Relaxed surfaces of Pd3S4 (R-3m)

Miller indices refer to the conventional cell with roughly a = 3.5 Å, c = 32.6 Å. A slab's termination, or an adsorbate's site, needn't be the most stable one. Unless it was free, the lattice is the bulk crystal's, which may come from another functional.

A (0001) slab (Pd3S4), relaxed in RPBE with the first 4 atoms held:
7
Lattice="3.5788 0 0 -1.7894 3.0993 0 0 0 22.9097" pbc="T T F"
S 0 0 5.839
Pd 0 2.066 7.09
S 1.789 1.033 8.345
S 0 0 10.651
Pd 0 2.066 11.751
Pd 1.789 1.033 13.586
S 0 0 14.641

A (0001) slab (Pd3S4), relaxed in RPBE with the first 4 atoms held:
7
Lattice="3.5788 0 0 -1.7894 3.0993 0 0 0 22.9097" pbc="T T F"
S 0 0 5.797
Pd 1.789 1.033 6.858
Pd 0 2.066 8.702
S 0 0 9.759
S 1.789 1.033 14.55
Pd 0 2.066 15.796
S 0 0 17.042

A (0001) slab with H added as an adsorbate (HPd9S12), relaxed in RPBE with the first 12 atoms held:
22
Lattice="0 6.1987 0 -5.3682 3.0993 0 0 0 22.9097" pbc="T T F"
S 0 0 5.839
S -1.789 3.099 5.839
S -3.579 6.199 5.839
Pd -3.579 2.066 7.09
Pd 0 2.066 7.09
Pd -1.789 5.166 7.09
S -1.789 1.033 8.345
S -3.579 4.132 8.345
S 0 4.132 8.345
S 0 0 10.651
S -1.789 3.099 10.651
S -3.579 6.199 10.651
Pd -3.582 2.068 11.744
Pd 0 2.062 11.744
Pd -1.786 5.168 11.744
Pd -1.858 1.073 13.558
Pd 0 4.053 13.558
Pd -3.51 4.172 13.558
S 0 0 14.52
S -1.789 3.099 14.685
S -3.579 6.199 14.685
H 0 0 15.887

A (0001) slab with O2H added as an adsorbate (HO2Pd9S12), relaxed in RPBE with the first 12 atoms held:
24
Lattice="0 6.1987 0 -5.3682 3.0993 0 0 0 22.9097" pbc="T T F"
S 0 0 5.839
S -1.789 3.099 5.839
S -3.579 6.199 5.839
Pd -3.579 2.066 7.09
Pd 0 2.066 7.09
Pd -1.789 5.166 7.09
S -1.789 1.033 8.345
S -3.579 4.132 8.345
S 0 4.132 8.345
S 0 0 10.651
S -1.789 3.099 10.651
S -3.579 6.199 10.651
Pd -5.367 5.163 11.742
Pd -3.579 2.068 11.752
Pd -1.791 5.166 11.754
Pd -1.831 1.062 13.558
Pd 0 4.066 13.559
Pd -3.539 4.161 13.569
S -0.005 6.18 14.484
S -1.802 3.099 14.678
S -3.567 6.201 14.676
O -0.04 5.9 16.187
O -0.017 0.962 16.953
H -0.979 1.125 17.058

A (0001) slab with O2H added as an adsorbate (HO2Pd9S12), relaxed in RPBE with the first 12 atoms held:
24
Lattice="0 6.1987 0 -5.3682 3.0993 0 0 0 22.9097" pbc="T T F"
S 0 0 5.797
S -1.789 3.099 5.797
S -3.579 6.199 5.797
Pd -1.789 1.033 6.858
Pd -3.579 4.132 6.858
Pd 0 4.132 6.858
Pd -3.579 2.066 8.702
Pd 0 2.066 8.702
Pd -1.789 5.166 8.702
S 0 0 9.759
S -1.789 3.099 9.759
S -3.579 6.199 9.759
S -1.722 1.034 14.436
S -3.607 4.164 14.501
S -0.006 4.259 14.46
Pd -3.549 2.083 15.731
Pd -0.023 2.158 15.725
Pd -1.823 5.206 15.749
S -0.026 0.077 16.982
S -1.8 3.148 16.986
S -3.6 6.249 16.981
O -0.528 6.174 18.642
O -4.931 3.753 19.526
H -5.354 4.633 19.606
